Relaxed surfaces of SnNHO (P21/m)

Miller indices refer to the conventional cell with roughly a = 5.6 Å, b = 3.2 Å, c = 5.2 Å, beta = 111.0°. A slab's termination, or an adsorbate's site, needn't be the most stable one. Unless it was free, the lattice is the bulk crystal's, which may come from another functional.

A (001) slab (6 H, 6 N, 6 O and 6 Sn atoms), relaxed in r2SCAN+rVV10:
24
Lattice="3.2477 0 0 0 5.5817 0 0 0 28.5459" pbc="T T F"
H 2.436 2.235 7.145
N 2.436 2.265 8.16
O 0.812 5.093 8.282
Sn 0.812 3.219 9.195
Sn 2.436 0.427 9.303
O 2.436 4.124 10.238
N 0.812 1.391 10.324
H 0.812 1.42 11.35
H 2.436 4.075 12.162
N 2.436 4.101 13.188
O 0.812 1.356 13.293
Sn 0.812 5.051 14.208
Sn 2.436 2.277 14.337
O 2.436 0.39 15.253
N 0.812 3.227 15.357
H 0.812 3.253 16.384
H 2.436 0.326 17.196
N 2.436 0.355 18.222
O 0.812 3.204 18.307
Sn 0.812 1.319 19.243
Sn 2.436 4.109 19.35
O 2.436 2.235 20.264
N 0.812 5.063 20.386
H 0.812 5.093 21.401
